Relaxed crystal structures

K4ZnP2 (R-3m), relaxed in r2SCAN+rVV10:
{"group": "R-3m", "cell": {"a": 5.591, "c": 25.97}, "sites": [["Zn", "3a", 0, 0, 0], ["P", "6c", 0, 0, 0.0844], ["K", "6c", 0, 0, 0.2084], ["K", "6c", 0, 0, 0.3841]]}

Hg3Zn2(PO4)2 (P21/c), relaxed in r2SCAN+rVV10:
{"group": "P2_1/n", "cell": {"a": 5.316, "b": 9.943, "c": 8.555, "beta": 92.5}, "sites": [["Hg", "2a", 0, 0, 0], ["Hg", "4e", 0.627, 1.0067, 0.1805], ["Zn", "4e", 0.1886, 0.1529, 0.3909], ["P", "4e", 0.6987, 0.171, 0.5875], ["O", "4e", 0.2952, 0.9696, 0.3289], ["O", "4e", 0.3206, 0.225, 0.1991], ["O", "4e", 0.8413, 0.1583, 0.4358], ["O", "4e", 0.4223, 0.2092, 0.5546]]}

Cd3Zn2(PO4)2 (P21/c), relaxed in r2SCAN+rVV10:
{"group": "P2_1/n", "cell": {"a": 5.192, "b": 10.194, "c": 8.265, "beta": 93.23}, "sites": [["Cd", "2a", 0, 0, 0], ["Cd", "4e", 0.6014, 0.0758, 0.1637], ["Zn", "4e", 0.1454, 0.1455, 0.3987], ["P", "4e", 0.6651, 0.1554, 0.6039], ["O", "4e", 0.2742, 0.9779, 0.3127], ["O", "4e", 0.2858, 0.2336, 0.2114], ["O", "4e", 0.7857, 0.1585, 0.4368], ["O", "4e", 0.373, 0.1746, 0.5868]]}

K2ZnPF (P63/mmc), relaxed in r2SCAN+rVV10:
{"group": "P6_3/mmc", "cell": {"a": 4.003, "c": 15.688}, "sites": [["F", "2a", 0, 0, 0], ["K", "4f", "1/3", "2/3", 0.0899], ["Zn", "2b", 0, 0, 0.25], ["P", "2d", "1/3", "2/3", 0.75]]}

K4ZnPF3 (P63/mmc), relaxed in r2SCAN+rVV10:
{"group": "P6_3/mmc", "cell": {"a": 3.953, "c": 27.126}, "sites": [["F", "2a", 0, 0, 0], ["K", "4f", "1/3", "2/3", 0.052], ["F", "4f", "2/3", "1/3", 0.1042], ["K", "4e", 0, 0, 0.1569], ["Zn", "2d", "1/3", "2/3", 0.75], ["P", "2c", "1/3", "2/3", 0.25]]}

Na2ZnPCl (P63/mmc), relaxed in r2SCAN:
{"group": "P6_3/mmc", "cell": {"a": 3.997, "c": 15.138}, "sites": [["Cl", "2a", 0, 0, 0], ["Na", "4f", "1/3", "2/3", 0.107], ["Zn", "2b", 0, 0, 0.25], ["P", "2d", "1/3", "2/3", 0.75]]}

Na4ZnPCl3 (P63/mmc), relaxed in r2SCAN:
{"group": "P6_3/mmc", "cell": {"a": 3.989, "c": 28.045}, "sites": [["Cl", "2a", 0, 0, 0], ["Na", "4f", "1/3", "2/3", 0.0574], ["Cl", "4f", "2/3", "1/3", 0.1148], ["Na", "4e", 0, 0, 0.1727], ["Zn", "2d", "1/3", "2/3", 0.75], ["P", "2c", "1/3", "2/3", 0.25]]}

Na4ZnPBr3 (P63/mmc), relaxed in r2SCAN:
{"group": "P6_3/mmc", "cell": {"a": 4.075, "c": 29.74}, "sites": [["Br", "2a", 0, 0, 0], ["Na", "4f", "1/3", "2/3", 0.0592], ["Br", "4f", "2/3", "1/3", 0.1184], ["Na", "4e", 0, 0, 0.1778], ["Zn", "2d", "1/3", "2/3", 0.75], ["P", "2c", "1/3", "2/3", 0.25]]}

Na4ZnPCl3 (P63/mmc), relaxed in r2SCAN+rVV10:
{"group": "P6_3/mmc", "cell": {"a": 3.975, "c": 27.735}, "sites": [["Cl", "2a", 0, 0, 0], ["Na", "4f", "1/3", "2/3", 0.0574], ["Cl", "4f", "2/3", "1/3", 0.1148], ["Na", "4e", 0, 0, 0.1726], ["Zn", "2d", "1/3", "2/3", 0.75], ["P", "2c", "1/3", "2/3", 0.25]]}

Na4ZnPCl3 (P-3m1), relaxed in r2SCAN+rVV10:
{"group": "P-3m1", "cell": {"a": 3.976, "c": 27.675}, "sites": [["Na", "1a", 0, 0, 0], ["Zn", "2d", "2/3", "1/3", 0.0762], ["P", "2d", "1/3", "2/3", 0.077], ["Na", "2c", 0, 0, 0.1543], ["Cl", "2d", "2/3", "1/3", 0.2122], ["Na", "2d", "1/3", "2/3", 0.2697], ["Cl", "2c", 0, 0, 0.3273], ["Na", "2d", "2/3", "1/3", 0.3848], ["Cl", "2d", "1/3", "2/3", 0.4424], ["Na", "1b", 0, 0, 0.5]]}

Na4ZnPCl3 (P4/nmm), relaxed in r2SCAN+rVV10:
{"group": "P4/nmm", "origin": 2, "cell": {"a": 3.968, "c": 23.751}, "sites": [["Zn", "2a", 0.75, 0.25, 0], ["P", "2c", 0.25, 0.25, 0.0624], ["Na", "2c", 0.25, 0.25, 0.2038], ["Cl", "2c", 0.25, 0.25, 0.3238], ["Na", "2c", 0.25, 0.25, 0.4411], ["Cl", "2c", 0.25, 0.25, 0.5581], ["Na", "2c", 0.25, 0.25, 0.6742], ["Cl", "2c", 0.25, 0.25, 0.7899], ["Na", "2c", 0.25, 0.25, 0.901]]}
